Relaxed surfaces of La7Te6Pt2Rh2K (P-3m1)

Miller indices refer to the conventional cell with roughly a = 4.4 Å, c = 32.4 Å. A slab's termination, or an adsorbate's site, needn't be the most stable one. Unless it was free, the lattice is the bulk crystal's, which may come from another functional.

A (01-16) slab (4 K, 28 La, 8 Pt, 8 Rh and 24 Te atoms), relaxed in r2SCAN+rVV10 with the first 36 atoms held:
72
Lattice="4.4231 0 0 0 39.7662 0 0 0 26.0654" pbc="T T F"
Pt 2.212 20.609 10.946
La 2.212 2.848 11.008
Rh 0 5.095 10.981
La 0 18.209 11.08
Te 0 0.363 11.203
Te 2.212 15.893 11.156
La 2.212 37.773 11.307
Te 0 35.452 11.386
K 0 13.241 11.47
La 2.212 33.125 11.47
La 2.212 28.476 11.633
Te 0 30.797 11.554
Te 0 26.12 11.737
Te 2.212 10.59 11.783
La 0 8.273 11.859
La 2.212 23.635 11.932
Pt 2.212 5.874 11.993
Rh 0 21.388 11.958
La 0 5.062 14.133
Rh 2.212 7.308 14.107
Pt 0 22.823 14.072
La 2.212 20.423 14.206
Te 2.212 2.577 14.329
Te 0 18.107 14.282
La 0 0.221 14.433
Te 2.212 37.666 14.512
K 2.212 15.455 14.596
La 0 35.338 14.596
Te 2.212 33.011 14.68
La 0 30.69 14.759
Te 0 12.804 14.909
Te 2.212 28.334 14.863
La 2.212 10.487 14.985
Pt 0 8.088 15.119
Rh 2.212 23.602 15.084
La 0 25.849 15.058
Te 0 13.733 7.787
La 0 0.776 8.014
La 2.212 15.973 8.028
Te 2.212 33.106 8.05
Te 2.212 37.805 7.97
Rh 2.212 2.479 8.085
Pt 0 18.11 8.09
K 2.212 11.016 8.182
Te 2.212 28.441 8.214
La 0 35.456 8.32
Te 2.212 23.819 8.449
Te 0 8.166 8.536
La 0 30.758 8.492
La 0 26.163 8.64
La 0 21.148 8.721
La 2.212 5.867 8.763
Rh 2.212 19.181 8.923
Pt 0 3.644 8.952
Rh 0 9.516 17.142
Pt 2.212 25.053 17.113
La 2.212 7.548 17.344
La 0 22.83 17.302
La 2.212 2.534 17.425
Te 2.212 20.531 17.53
Te 0 4.878 17.616
La 2.212 37.705 17.573
La 2.212 33.007 17.746
Te 0 0.255 17.851
K 0 17.681 17.883
Pt 2.212 10.587 17.975
La 0 12.724 18.038
Rh 0 26.218 17.98
Te 0 35.357 18.016
La 2.212 27.921 18.052
Te 0 30.658 18.095
Te 2.212 14.964 18.279

A (01-12) slab (3 K, 21 La, 6 Pt, 6 Rh and 18 Te atoms), relaxed in r2SCAN+rVV10 with the first 26 atoms held:
54
Lattice="4.4231 0 0 0 33.3439 0 0 0 29.3563" pbc="T T F"
Te 0 27.63 12.299
Pt 2.212 10.526 12.401
La 0 4.371 12.542
La 2.212 21.423 12.452
La 2.212 29.853 13.086
La 0 12.801 13.176
Pt 0 23.698 13.227
Te 2.212 6.594 13.329
Te 0 32.035 13.883
Te 2.212 14.976 13.974
La 0 8.97 14.08
Rh 2.212 24.041 14.458
La 2.212 0.88 14.678
K 0 17.552 14.678
Rh 2.212 11.063 14.898
La 0 26.134 15.276
Te 2.212 20.128 15.382
Te 0 3.069 15.473
Te 2.212 28.51 16.027
Pt 0 11.406 16.129
La 0 22.304 16.18
La 2.212 5.251 16.27
La 0 30.733 16.814
La 2.212 13.681 16.904
Pt 2.212 24.578 16.955
Te 0 7.474 17.057
La 0 24.296 8.31
Te 2.212 26.845 8.424
Pt 2.212 22.928 9.409
La 0 28.931 9.501
La 2.212 11.767 9.843
Te 2.212 31.194 9.932
Te 0 14.082 10.084
K 2.212 16.787 10.758
Rh 0 23.111 10.767
La 0 33.237 11.07
Rh 0 10.384 11.15
Te 0 19.6 11.193
Te 2.212 2.236 11.494
La 2.212 25.148 11.547
La 2.212 9.956 17.809
Te 2.212 32.868 17.862
Te 0 15.504 18.163
Rh 0 24.72 18.206
La 0 1.867 18.286
Rh 0 11.993 18.589
K 2.212 18.317 18.598
Te 0 21.022 19.272
Te 2.212 3.91 19.424
La 2.212 23.337 19.514
La 0 6.174 19.855
Pt 2.212 12.176 19.948
Te 2.212 8.259 20.932
La 0 10.808 21.046

A (01-12) slab (5 K, 35 La, 10 Pt, 10 Rh and 30 Te atoms), relaxed in r2SCAN+rVV10 with the first 26 atoms held:
90
Lattice="4.4231 0 0 0 33.3439 0 0 0 36.8124" pbc="T T F"
Te 2.212 28.51 16.027
Pt 0 11.406 16.129
La 0 22.304 16.18
La 2.212 5.251 16.27
La 0 30.733 16.814
La 2.212 13.681 16.904
Pt 2.212 24.578 16.955
Te 0 7.474 17.057
Te 2.212 32.915 17.611
Te 0 15.857 17.702
La 2.212 9.85 17.808
Rh 0 24.921 18.186
La 0 1.76 18.406
K 2.212 18.432 18.406
Rh 0 11.943 18.626
La 2.212 27.014 19.004
Te 0 21.008 19.11
Te 2.212 3.949 19.201
Te 0 29.391 19.755
Pt 2.212 12.286 19.857
La 2.212 23.184 19.908
La 0 6.131 19.998
La 2.212 31.614 20.542
La 0 14.561 20.632
Pt 0 25.458 20.683
Te 2.212 8.354 20.785
La 0 24.321 8.348
Te 2.212 26.802 8.482
Pt 2.212 22.974 9.518
La 0 28.902 9.563
La 2.212 11.506 9.806
Te 0 13.85 9.887
Te 2.212 31.184 9.86
K 2.212 16.553 10.666
Rh 0 23.176 10.863
La 0 33.166 11.068
Rh 0 10.348 11.216
Te 0 19.313 11.289
Te 2.212 2.167 11.44
La 2.212 25.175 11.612
La 2.212 21.265 12.335
Te 0 27.609 12.379
Pt 2.212 10.579 12.592
La 0 4.198 12.665
La 0 12.732 13.013
La 2.212 29.91 12.985
Te 2.212 6.482 13.194
Pt 0 23.676 13.334
La 0 8.929 13.944
Te 2.212 14.911 13.891
Te 0 32.024 13.94
K 0 17.546 14.487
Rh 2.212 24.01 14.503
La 2.212 0.928 14.575
Rh 2.212 11.054 15.039
Te 2.212 20.132 15.326
La 0 26.123 15.318
Te 0 3.049 15.526
Te 0 0.472 21.286
La 0 10.741 21.494
Te 2.212 16.733 21.486
Rh 2.212 25.81 21.773
La 2.212 2.592 22.237
Rh 2.212 12.854 22.309
K 0 19.318 22.326
Te 0 4.84 22.872
Te 2.212 21.953 22.921
La 0 27.935 22.869
Pt 0 13.188 23.478
Te 2.212 30.382 23.619
La 2.212 6.955 23.827
La 0 24.132 23.799
La 0 32.667 24.148
Pt 2.212 26.285 24.22
Te 0 9.255 24.434
La 2.212 15.599 24.478
La 2.212 11.69 25.201
Te 2.212 1.354 25.372
Te 0 17.552 25.523
Rh 0 26.517 25.597
La 0 3.699 25.744
Rh 0 13.688 25.949
K 2.212 20.311 26.146
Te 0 23.015 26.925
Te 2.212 5.68 26.953
La 2.212 25.358 27.007
La 0 7.963 27.249
Pt 2.212 13.89 27.295
Te 2.212 10.063 28.33
La 0 12.543 28.464

A (01-13) slab (3 K, 21 La, 6 Pt, 6 Rh and 18 Te atoms), relaxed in r2SCAN+rVV10 with the first 25 atoms held:
54
Lattice="4.4231 0 0 -2.2116 34.4264 0 0 0 28.3152" pbc="T T F"
Te 0 13.937 11.931
La 2.212 25.17 12.017
Te 0 5.534 12.198
K 2.212 16.574 12.352
Te 0 27.614 12.506
La 2.212 7.978 12.687
Te 0 19.211 12.773
La 2.212 29.909 13.048
Rh 0 10.147 13.274
La 2.212 21.46 13.331
Te 0 32.164 13.604
Pt 0 23.805 13.855
La 0 0 14.158
Pt 2.212 10.621 14.46
Te 2.212 2.262 14.711
La 0 12.966 14.984
Rh 2.212 24.28 15.042
La 0 4.517 15.267
Te 2.212 15.216 15.542
La 0 26.449 15.628
Te 2.212 6.813 15.809
K 0 17.853 15.963
Te 2.212 28.893 16.117
La 0 9.257 16.298
Te 2.212 20.489 16.384
Te 2.212 18.175 8.228
Rh 2.212 20.999 8.316
K 0 15.714 8.727
La 0 23.687 8.703
Te 2.212 26.303 8.713
La 0 28.527 9.558
La 0 20.036 9.662
Te 2.212 30.843 9.757
Pt 2.212 22.534 10.348
La 0 33.01 10.673
Pt 0 9.445 10.842
Te 0 0.97 10.882
La 2.212 11.497 11.544
Rh 0 23.075 11.49
La 2.212 3.178 11.824
La 0 31.24 16.49
Rh 2.212 11.417 16.79
La 0 22.86 16.813
Pt 2.212 25.028 17.447
Te 2.212 33.427 17.432
La 2.212 1.368 17.627
Pt 0 11.738 17.911
Te 0 3.522 18.545
La 2.212 13.943 18.552
La 2.212 5.833 18.749
Te 0 7.988 19.594
La 2.212 10.577 20.14
Rh 0 12.058 20.442
Te 0 14.652 20.735

A (01-11) slab (3 K, 21 La, 6 Pt, 6 Rh and 18 Te atoms), relaxed in r2SCAN+rVV10 with the first 33 atoms held:
54
Lattice="4.4231 0 0 -2.2116 32.6772 0 0 0 31.5144" pbc="T T F"
La 2.212 21.112 12.085
Te 0 27.296 12.641
Te 2.212 14.534 12.862
Te 0 2.533 12.993
Pt 0 23.283 13.115
Rh 2.212 10.54 13.333
La 2.212 29.415 13.677
K 0 17.012 13.855
La 2.212 4.61 14.033
Rh 2.212 23.484 14.377
Pt 0 10.741 14.595
Te 0 31.491 14.717
Te 2.212 19.491 14.848
Te 0 6.728 15.069
La 0 25.47 15.428
La 2.212 12.912 15.625
La 0 0.898 15.757
La 0 21.561 15.89
La 2.212 9.004 16.086
Te 2.212 27.745 16.445
Te 0 14.983 16.666
Te 2.212 2.982 16.797
Pt 2.212 23.732 16.919
Rh 0 10.989 17.137
La 0 29.864 17.481
K 2.212 17.461 17.659
La 0 5.059 17.838
Rh 0 23.933 18.181
Pt 2.212 11.19 18.399
Te 2.212 31.94 18.522
Te 0 19.94 18.652
Te 2.212 7.177 18.873
La 0 13.361 19.429
La 0 24.452 8.293
Te 2.212 26.993 8.679
Pt 2.212 22.947 9.242
Te 0 20.338 9.983
La 0 28.908 10.005
Rh 0 22.997 10.619
Te 2.212 31.116 10.7
La 2.212 24.945 11.571
La 2.212 0.329 12.079
La 0 12.219 12.239
La 2.212 22.372 19.291
La 2.212 1.462 19.435
La 0 9.525 19.892
Te 0 3.335 20.816
Te 2.212 15.149 20.813
Rh 2.212 11.422 20.913
K 0 17.582 21.217
La 2.212 5.536 21.487
Pt 0 11.466 22.268
Te 0 7.485 22.807
La 2.212 9.967 23.219

A (01-11) slab (5 K, 35 La, 10 Pt, 10 Rh and 30 Te atoms), relaxed in r2SCAN+rVV10 with the first 35 atoms held:
90
Lattice="4.4231 0 0 -2.2116 32.6772 0 0 0 39.1226" pbc="T T F"
La 0 21.561 15.89
La 2.212 9.004 16.086
Te 2.212 27.745 16.445
Te 0 14.983 16.666
Te 2.212 2.982 16.797
Pt 2.212 23.732 16.919
Rh 0 10.989 17.137
La 0 29.864 17.481
K 2.212 17.461 17.659
La 0 5.059 17.838
Rh 0 23.933 18.181
Pt 2.212 11.19 18.399
Te 2.212 31.94 18.522
Te 0 19.94 18.652
Te 2.212 7.177 18.873
La 2.212 25.919 19.232
La 0 13.361 19.429
La 2.212 1.347 19.561
La 2.212 22.01 19.694
La 0 9.453 19.89
Te 0 28.194 20.249
Te 2.212 15.432 20.47
Te 0 3.431 20.601
Pt 0 24.181 20.723
Rh 2.212 11.438 20.942
La 2.212 30.313 21.285
K 0 17.91 21.463
La 2.212 5.508 21.642
Rh 2.212 24.382 21.985
Pt 0 11.639 22.204
Te 0 32.389 22.326
Te 2.212 20.389 22.457
Te 0 7.626 22.677
La 0 26.368 23.036
La 2.212 13.81 23.233
La 0 24.539 8.332
Te 2.212 27.055 8.69
Pt 2.212 23.045 9.334
Te 0 20.665 9.804
La 0 28.959 10.049
Te 2.212 31.178 10.66
Rh 0 23.206 10.755
La 2.212 25.101 11.595
La 2.212 21.265 12.043
La 2.212 0.334 12.087
La 0 12.041 12.075
Te 2.212 14.36 12.469
Te 0 2.622 12.703
Te 0 27.377 12.715
Rh 2.212 10.695 13.343
Pt 0 23.415 13.259
K 0 16.82 13.602
La 2.212 29.55 13.614
La 2.212 4.514 14.127
Rh 2.212 23.506 14.423
Pt 0 10.784 14.68
Te 2.212 19.44 14.669
Te 0 31.513 14.796
Te 0 6.7 14.96
La 2.212 12.886 15.415
La 0 25.497 15.473
La 0 0.982 15.657
La 0 1.724 23.462
La 2.212 9.894 23.641
La 0 22.48 23.697
Te 2.212 28.667 24.169
Te 2.212 3.877 24.342
Te 0 15.892 24.352
Pt 2.212 24.559 24.447
Rh 0 11.896 24.701
La 0 30.865 24.996
K 2.212 18.4 25.418
La 0 5.864 25.528
Rh 0 24.615 25.815
Pt 2.212 12.065 25.903
Te 0 0.09 26.419
Te 2.212 8.066 26.386
Te 0 20.91 26.753
La 2.212 23.317 27.045
La 2.212 2.381 27.051
La 0 14.245 27.093
La 0 10.348 27.452
Rh 2.212 12.259 28.421
Te 0 4.211 28.475
Te 2.212 16.021 28.475
La 2.212 6.444 29.031
K 0 18.404 29.094
Pt 0 12.314 29.783
Te 0 8.386 30.372
La 2.212 10.827 30.776

A (10-16) slab (4 K, 28 La, 8 Pt, 8 Rh and 24 Te atoms), relaxed in r2SCAN+rVV10:
72
Lattice="4.4231 0 0 0 39.7662 0 0 0 28.2084" pbc="T T F"
La 2.212 8.438 7.962
Te 2.212 36.058 7.985
Rh 0 6.688 8.108
La 0 29.316 8.293
Te 0 19.887 8.873
La 0 3.721 9.055
Te 0 26.258 9.144
La 2.212 33.136 9.075
Pt 2.212 5.827 9.211
K 0 13.423 9.401
Te 0 0.5 9.451
Te 0 10.059 9.761
La 0 37.133 9.966
Pt 2.212 21.171 10.275
La 0 23.045 10.324
Te 2.212 30.16 10.26
La 2.212 18.188 10.94
La 0 6.904 11.129
Rh 2.212 4.301 11.171
Te 0 33.983 11.204
La 2.212 27.176 11.295
Te 2.212 14.925 11.401
Rh 0 20.233 11.564
La 2.212 1.32 11.803
Pt 0 3.681 12.142
K 2.212 11.033 12.386
La 0 30.919 12.36
Te 2.212 37.708 12.352
Te 2.212 24.219 12.569
Pt 0 18.498 13.347
La 2.212 20.994 13.345
Te 2.212 7.606 13.434
La 2.212 34.664 13.431
Te 0 27.922 13.583
La 0 15.393 13.838
Rh 0 2.049 14.007
Rh 2.212 17.792 14.201
La 2.212 4.448 14.371
Te 2.212 31.686 14.625
Te 0 12.236 14.775
La 0 24.943 14.777
Pt 2.212 1.343 14.861
La 0 38.614 14.864
Te 0 35.388 15.64
K 0 8.808 15.822
La 2.212 28.689 15.848
Te 0 21.899 15.856
Pt 2.212 16.16 16.066
La 0 18.522 16.406
Rh 2.212 39.374 16.644
Te 0 4.916 16.807
La 0 32.431 16.914
Rh 0 15.541 17.038
Te 2.212 25.625 17.004
La 2.212 12.937 17.08
La 0 1.653 17.269
Te 0 29.447 17.948
La 2.212 36.562 17.884
Pt 0 38.436 17.933
La 2.212 22.475 18.243
Te 2.212 9.782 18.448
K 2.212 6.418 18.807
Te 2.212 19.341 18.757
Pt 0 14.014 18.998
La 0 26.472 19.133
Te 2.212 33.349 19.065
La 2.212 16.121 19.153
Te 2.212 39.721 19.335
La 2.212 30.292 19.916
Rh 2.212 13.153 20.101
La 0 11.404 20.246
Te 0 23.549 20.223

A (10-16) slab (6 K, 42 La, 12 Pt, 12 Rh and 36 Te atoms), relaxed in r2SCAN+rVV10:
108
Lattice="4.4231 0 0 0 39.7662 0 0 0 34.4603" pbc="T T F"
La 2.212 8.375 7.865
Rh 0 6.622 8.056
La 0 29.408 8.237
Te 2.212 36.191 8.2
Te 0 19.875 8.696
Te 0 26.304 8.967
La 0 3.678 9.097
Pt 2.212 5.761 9.189
La 2.212 33.237 9.197
K 0 13.472 9.308
Te 0 0.518 9.626
Te 0 10.081 9.586
Pt 2.212 21.115 10.09
La 0 22.975 10.088
Te 2.212 30.201 10.244
La 0 37.184 10.218
La 2.212 18.124 10.836
La 0 6.966 11.01
La 2.212 27.159 11.145
Rh 2.212 4.302 11.216
Te 2.212 14.885 11.377
Rh 0 20.012 11.395
Te 0 34.066 11.362
La 2.212 1.372 11.968
Pt 0 3.655 12.212
K 2.212 11.164 12.259
Te 2.212 24.159 12.313
La 0 30.966 12.35
Te 2.212 37.858 12.619
La 2.212 20.92 13.121
Te 2.212 7.772 13.213
Pt 0 18.416 13.345
Te 0 27.896 13.415
La 2.212 34.785 13.61
La 0 15.437 13.828
Rh 0 2.116 14.186
La 2.212 4.671 14.298
Rh 2.212 17.689 14.289
La 0 24.862 14.531
Te 2.212 31.745 14.573
Te 0 12.323 14.717
La 0 38.942 15.034
Pt 2.212 1.462 15.194
Te 0 21.788 15.519
K 0 8.878 15.6
La 2.212 28.723 15.629
Te 0 35.658 15.799
Pt 2.212 16.142 16.252
La 0 18.501 16.352
Te 0 5.41 16.471
Te 2.212 25.68 16.669
La 0 32.545 16.769
La 2.212 13.099 16.974
Rh 2.212 39.68 17.174
Rh 0 15.499 17.286
La 0 2.315 17.486
La 2.212 22.634 17.691
Te 0 29.499 17.791
Te 2.212 10.003 17.99
La 2.212 36.678 18.108
Pt 0 39.038 18.208
Te 2.212 19.522 18.661
La 0 26.457 18.832
K 2.212 6.535 18.86
Te 2.212 33.391 18.941
Pt 0 13.951 19.266
La 2.212 16.238 19.426
Te 2.212 3.091 19.743
Te 0 23.434 19.887
La 2.212 30.317 19.929
La 0 10.742 20.163
Rh 0 37.49 20.171
Rh 2.212 13.298 20.274
La 2.212 39.743 20.632
La 0 20.395 20.85
Te 2.212 27.284 21.045
Pt 2.212 36.763 21.115
Te 0 7.642 21.247
La 0 34.26 21.339
Te 0 17.322 21.842
La 2.212 24.213 22.11
Te 0 31.021 22.148
K 0 4.249 22.202
Pt 2.212 11.759 22.248
La 0 14.042 22.492
Te 0 0.529 23.084
Te 2.212 21.114 23.099
Rh 2.212 35.167 23.065
Rh 0 11.111 23.244
La 0 28.021 23.315
La 2.212 8.448 23.45
La 0 37.056 23.624
La 2.212 17.996 24.242
Te 0 24.979 24.217
La 2.212 32.205 24.373
Pt 0 34.065 24.37
Te 2.212 14.895 24.834
Te 2.212 5.333 24.875
K 2.212 1.942 25.152
Pt 0 9.652 25.271
La 0 21.942 25.263
La 2.212 11.735 25.363
Te 2.212 28.876 25.493
Te 2.212 35.305 25.764
La 2.212 25.772 26.223
Te 0 18.989 26.26
Rh 2.212 8.791 26.404
La 0 7.038 26.596

A (11-22) slab (5 K, 35 La, 10 Pt, 10 Rh and 30 Te atoms), relaxed in r2SCAN+rVV10:
90
Lattice="7.6611 0 0 0 32.7519 0 0 0 26.569" pbc="T T F"
Te 5.102 13.015 8.073
Te 4.027 25.969 8.087
La 1.678 23.591 8.227
Rh 4.53 10.431 8.348
La 2.198 10.961 8.336
Pt 6.972 9.319 8.536
K 7.633 15.418 8.549
Te 2.311 19.394 8.459
Te 1.356 29.856 8.476
La 6.496 27.907 8.692
Te 6.373 0.965 8.904
La 3.864 31.726 9.169
Te 3.655 4.854 9.481
La 1.201 2.878 9.567
La 5.242 20.036 9.634
Rh 2.459 21.901 9.584
Pt 7.385 21.931 9.839
La 5.957 7.302 10.015
Rh 1.23 8.966 10.203
La 5.174 23.745 10.294
Pt 3.73 9.066 10.44
Te 0.179 25.69 10.361
La 2.684 27.679 10.545
La 6.256 11.193 10.594
Te 1.266 13.015 10.676
K 3.982 15.051 10.842
Te 5.186 29.575 10.925
La 0.024 31.524 10.958
Te 6.451 17.513 11.112
Te 2.514 0.708 11.333
La 5.031 2.636 11.376
La 1.344 19.51 11.588
Te 7.518 4.664 11.696
Pt 3.858 21.515 11.79
La 2.401 6.83 12.005
Rh 6.433 21.502 12.202
Pt 7.524 8.806 12.344
La 1.354 23.247 12.365
Rh 5.01 8.661 12.605
La 2.4 10.694 12.709
Te 3.86 25.474 12.691
La 6.467 27.368 12.846
Te 1.316 29.309 13.072
Te 4.993 12.613 13.245
K 0 14.883 13.285
Te 2.668 17.153 13.324
La 3.831 31.259 13.285
Te 6.345 0.456 13.497
La 1.194 2.397 13.723
Te 3.801 4.291 13.878
La 5.261 19.071 13.86
Rh 2.651 21.104 13.964
La 6.307 6.518 14.204
Pt 0.137 20.959 14.225
Rh 1.228 8.263 14.367
La 5.26 22.935 14.564
Pt 3.803 8.25 14.779
Te 0.143 25.101 14.873
La 6.317 10.256 14.981
La 2.63 27.129 15.193
Te 5.147 29.058 15.236
Te 1.21 12.252 15.457
Te 2.475 0.19 15.644
La 7.637 30.993 15.611
K 3.679 14.714 15.727
Te 6.395 16.75 15.893
La 4.977 2.086 16.024
La 1.405 18.572 15.975
Pt 3.931 20.699 16.129
Te 7.482 4.076 16.208
La 2.487 6.02 16.275
Rh 6.431 20.799 16.366
La 1.704 22.464 16.554
Pt 0.276 7.834 16.73
La 2.419 9.729 16.935
Rh 5.202 7.864 16.985
La 6.46 26.888 17.002
Te 4.006 24.911 17.089
La 3.797 30.791 17.4
Te 1.288 28.8 17.665
La 1.165 1.858 17.877
K 0.028 14.347 18.02
Pt 0.689 20.446 18.033
Te 5.35 10.372 18.11
Te 6.305 32.661 18.093
La 5.463 18.805 18.233
Rh 3.131 19.334 18.221
La 5.983 6.174 18.342
Te 3.634 3.797 18.482
Te 2.559 16.75 18.496

A (11-20) slab (5 K, 35 La, 10 Pt, 10 Rh and 30 Te atoms), relaxed in r2SCAN+rVV10:
90
Lattice="7.6611 0 0 0 32.4519 0 0 0 24.4862" pbc="T T F"
Te 5.122 13.766 7.395
Te 2.539 18.686 7.395
K 0 16.226 7.532
Te 2.485 1.962 7.672
Te 7.428 5.811 7.732
Rh 4.252 9.979 7.692
La 2.649 11.858 7.74
La 5.012 20.594 7.74
Rh 3.409 22.473 7.692
Te 0.233 26.64 7.732
Te 5.176 30.49 7.672
Pt 6.948 9.931 7.922
Pt 0.713 22.521 7.922
La 0 0 8.131
La 4.966 3.923 8.093
La 2.098 8.273 8.119
La 5.563 24.179 8.119
La 2.695 28.529 8.093
K 3.831 16.226 9.72
Rh 1.163 9.917 9.828
La 6.249 12.052 9.791
La 1.413 20.4 9.791
Rh 6.498 22.535 9.828
La 3.831 0 9.933
La 1.141 3.932 9.946
Te 1.257 13.862 9.852
Te 6.405 18.589 9.852
La 6.52 28.52 9.946
Te 3.666 5.958 10.032
La 6.245 8.194 9.985
La 1.416 24.258 9.985
Te 3.995 26.494 10.032
Te 6.319 1.97 10.075
Te 1.343 30.482 10.075
Pt 3.786 10.073 10.238
Pt 3.875 22.379 10.238
La 0 0 12.243
Te 2.501 1.994 12.243
La 5.036 3.933 12.243
Te 7.591 5.935 12.243
La 2.468 8.25 12.243
Pt 0.105 10.001 12.243
Rh 5.266 10.041 12.243
La 2.446 12.035 12.243
Te 5.076 13.865 12.243
K 0 16.226 12.243
Te 2.585 18.586 12.243
La 5.215 20.417 12.243
Rh 2.395 22.411 12.243
Pt 7.556 22.451 12.243
La 5.193 24.202 12.243
Te 0.071 26.517 12.243
La 2.625 28.519 12.243
Te 5.16 30.458 12.243
Pt 3.786 10.073 14.248
Pt 3.875 22.379 14.248
Te 6.319 1.97 14.411
Te 1.343 30.482 14.411
La 1.141 3.932 14.541
Te 3.666 5.958 14.454
La 6.245 8.194 14.501
La 1.416 24.258 14.501
Te 3.995 26.494 14.454
La 6.52 28.52 14.541
La 3.831 0 14.553
Te 1.257 13.862 14.634
Te 6.405 18.589 14.634
Rh 1.163 9.917 14.658
La 6.249 12.052 14.695
La 1.413 20.4 14.695
Rh 6.498 22.535 14.658
K 3.831 16.226 14.766
La 0 0 16.355
La 4.966 3.923 16.393
La 2.098 8.273 16.367
La 5.563 24.179 16.367
La 2.695 28.529 16.393
Pt 6.948 9.931 16.564
Pt 0.713 22.521 16.564
La 2.649 11.858 16.746
La 5.012 20.594 16.746
Te 2.485 1.962 16.814
Te 7.428 5.811 16.754
Rh 4.252 9.979 16.794
Rh 3.409 22.473 16.794
Te 0.233 26.64 16.754
Te 5.176 30.49 16.814
K 0 16.226 16.954
Te 5.122 13.766 17.091
Te 2.539 18.686 17.091

A (01-13) slab (6 K, 42 La, 12 Pt, 12 Rh and 36 Te atoms), relaxed in r2SCAN+rVV10 with the first 38 atoms held:
108
Lattice="8.8462 0 0 -2.2116 34.4264 0 0 0 26.4725" pbc="T T F"
La 2.212 1.279 11.431
La 6.635 1.279 11.431
Pt 0 11.9 11.733
Pt 4.423 11.9 11.733
Te 0 3.541 11.984
Te 4.423 3.541 11.984
La 2.212 14.245 12.257
La 6.635 14.245 12.257
Rh 0 25.558 12.315
Rh 4.423 25.558 12.315
La 2.212 5.796 12.54
La 6.635 5.796 12.54
Te 0 16.495 12.815
Te 4.423 16.495 12.815
La 2.212 27.727 12.901
La 6.635 27.727 12.901
Te 0 8.091 13.082
Te 4.423 8.091 13.082
K 2.212 19.131 13.236
K 6.635 19.131 13.236
Te 0 30.171 13.39
Te 4.423 30.171 13.39
La 2.212 10.535 13.571
La 6.635 10.535 13.571
Te 0 21.768 13.657
Te 4.423 21.768 13.657
La 2.212 32.466 13.932
La 6.635 32.466 13.932
Rh 0 12.704 14.158
Rh 4.423 12.704 14.158
La 2.212 24.017 14.215
La 6.635 24.017 14.215
Te 2.212 0.295 14.488
Te 6.635 0.295 14.488
Pt 0 26.362 14.739
Pt 4.423 26.362 14.739
La 0 2.557 15.042
La 4.423 2.557 15.042
La 0.082 0.301 8.118
Te 2.38 2.272 8.215
Te 6.649 2.273 8.22
Pt 2.918 10.531 8.201
Pt 7.329 10.536 8.196
La 0.213 12.722 8.774
La 4.645 12.719 8.773
Rh 1.554 24.393 8.876
Rh 5.982 24.391 8.874
Te 2.416 15.005 9.041
Te 6.839 15.012 9.038
La 0.111 4.432 9.065
La 4.519 4.483 9.068
Te 6.787 6.752 9.336
Te 2.344 6.768 9.352
La -0.062 26.228 9.354
La 4.369 26.229 9.354
K 0.045 17.794 9.453
K 4.467 17.793 9.452
Te 2.153 28.902 9.604
Te 6.575 28.893 9.59
Te 2.14 20.502 9.779
Te 6.563 20.5 9.782
La 0.261 9.231 9.956
La 4.69 9.226 9.95
La -0.043 31.083 10.422
La 4.388 31.079 10.423
La -0.088 22.599 10.52
La 4.337 22.599 10.521
Rh 2.172 11.319 10.555
Rh 6.597 11.315 10.561
Te 2.194 33.402 10.678
Te 6.612 33.379 10.873
Pt 2.243 25.019 11.248
Pt 6.665 25.017 11.249
Pt 2.18 13.243 15.225
Pt 6.604 13.246 15.224
Te 6.658 4.883 15.599
Te 2.229 4.86 15.795
Rh 2.251 26.943 15.917
Rh 6.672 26.948 15.912
La 0.035 7.183 16.049
La 0.086 15.663 15.952
La 4.511 15.663 15.952
La 4.466 7.179 16.05
La -0.267 29.036 16.522
La 4.162 29.032 16.516
Te 2.283 17.76 16.693
Te 6.707 17.762 16.691
Te 2.27 9.36 16.868
Te 6.694 9.369 16.883
K -0.043 20.469 17.02
K 4.378 20.468 17.02
La 0.054 12.033 17.119
La 4.485 12.035 17.119
Te 2.079 31.494 17.12
Te 6.482 31.511 17.137
Te 6.43 23.25 17.435
Te 2.007 23.258 17.432
La -0.096 33.78 17.404
La 4.312 33.831 17.408
Rh 2.869 13.869 17.596
Rh 7.287 13.872 17.599
La -0.222 25.543 17.699
La 4.21 25.54 17.698
Te -0.014 1.563 18.252
Te 4.254 1.564 18.258
Pt 1.506 27.731 18.272
Pt 5.94 27.727 18.276
La 6.553 3.535 18.355
